Relaxed structures from a DFT study of the aqueous cleavage of the Ga-As bond of Ga(OH)2(H2O)-AsH2 (a cluster model of GaAs) by H3PO4; 1 further explicit water

They can include metastable forms and fragments. Learned potentials proposed many of the starting structures.

The reactants' complex (1 As, 1 Ga, 11 H, 8 O and 1 P atoms, singlet), relaxed in B3LYP-D4 in a continuum of water:
22
pbc="F F F"
O -0.254 1.027 1.86
Ga -0.187 -0.81 2.132
O -1.776 -1.228 1.03
O 1.225 -1.294 0.82
As 0.066 -1.991 4.216
O 0.871 -0.205 -1.448
P -0.424 0.571 -1.584
O -0.564 1.199 -3.026
O -0.372 1.848 -0.627
O -1.68 -0.226 -1.304
O 1.571 2.441 -3.948
H 0.376 1.51 2.416
H -1.991 -2.174 0.976
H 1.106 -0.879 -0.126
H 1.373 -2.248 0.709
H -1.381 -1.701 4.603
H -0.299 -3.314 3.547
H -1.765 -0.849 0.062
H 0.259 1.668 -3.367
H -0.302 1.588 0.351
H 1.796 3.201 -3.387
H 2.353 1.867 -3.905

The products' complex (1 As, 1 Ga, 11 H, 8 O and 1 P atoms, singlet), relaxed in B3LYP-D4 in a continuum of water:
22
pbc="F F F"
O 2.37 -0.613 -1.681
Ga 0.632 -0.335 -1.252
O -0.311 1.214 -1.623
O -0.387 -1.721 -2.139
As 2.432 2.017 0.951
O -0.482 0.319 2.795
P -1.015 -0.115 1.362
O -2.107 -1.106 1.568
O -1.515 1.209 0.663
O 0.19 -0.643 0.554
O -2.362 -2.54 -0.753
H 2.923 0.038 -1.218
H -2.347 -2.052 0.111
H -1.199 -2.07 -1.594
H 0.122 -2.492 -2.442
H 1.095 2.635 1.337
H 3.239 3.141 1.593
H -3.21 -2.313 -1.166
H 2.49 1.142 2.198
H -1.097 1.365 -0.256
H 0.274 1.972 -1.777
H 0.264 0.947 2.769

An intermediate (1 As, 1 Ga, 11 H, 8 O and 1 P atoms, singlet), relaxed in B3LYP-D4 in a continuum of water:
22
pbc="F F F"
O -0.928 1.642 -0.645
Ga 0.634 0.603 -1.314
O 0.101 -1.178 -0.986
O -2.07 -1.708 0.537
As 1.42 1.493 -3.411
O 3.3 0.163 2.099
P 1.942 0.066 1.513
O 1.71 0.896 0.229
O 0.887 0.548 2.598
O 1.575 -1.44 1.161
O -1.6 0.641 1.657
H -1.685 1.683 -1.253
H 0.265 -1.759 -1.744
H -1.857 -2.485 1.075
H -1.295 -1.592 -0.074
H 2.047 0.156 -3.799
H 0.095 1.15 -4.089
H -1.876 -0.277 1.366
H -0.064 0.582 2.285
H 0.993 -1.514 0.339
H -2.318 1.001 2.201
H -1.275 1.329 0.255

An intermediate (1 As, 1 Ga, 11 H, 8 O and 1 P atoms, singlet), relaxed in B3LYP-D4 in a continuum of water:
22
pbc="F F F"
O -2.194 0.126 -2.239
Ga -1.241 -0.025 -0.692
O 1.813 1.568 -1.965
O -0.323 1.662 -0.512
As -2.502 -0.326 1.394
O 0.077 -1.331 -0.79
P 1.459 -1.406 -0.037
O 1.306 -0.974 1.402
O 2.541 -0.73 -0.841
O 1.829 -2.981 -0.085
O 0.616 1.544 1.895
H -2.823 -0.602 -2.352
H 2.138 0.69 -1.609
H 0.052 1.742 0.433
H 1.245 -3.53 0.464
H -2.989 0.945 2.011
H -3.736 -1.159 1.245
H 0.488 1.697 -1.133
H 1.412 2.072 2.058
H 1.626 1.416 -2.904
H 0.933 0.602 1.778
H -1.727 -1 2.479

A reactant or product on its own (5 H, 5 O and 1 P atoms, singlet), relaxed in B3LYP-D4 in a continuum of water:
11
pbc="F F F"
O 1.623 -1.967 -0.287
O -0.648 2.422 0.075
P -0.469 0.877 0.382
O -1.582 0.092 -0.442
O -0.529 0.653 1.838
O 0.844 0.484 -0.36
H 0.934 -2.572 -0.609
H 1.811 -2.264 0.619
H -2.469 0.099 -0.039
H -0.644 2.673 -0.866
H 1.129 -0.497 -0.311
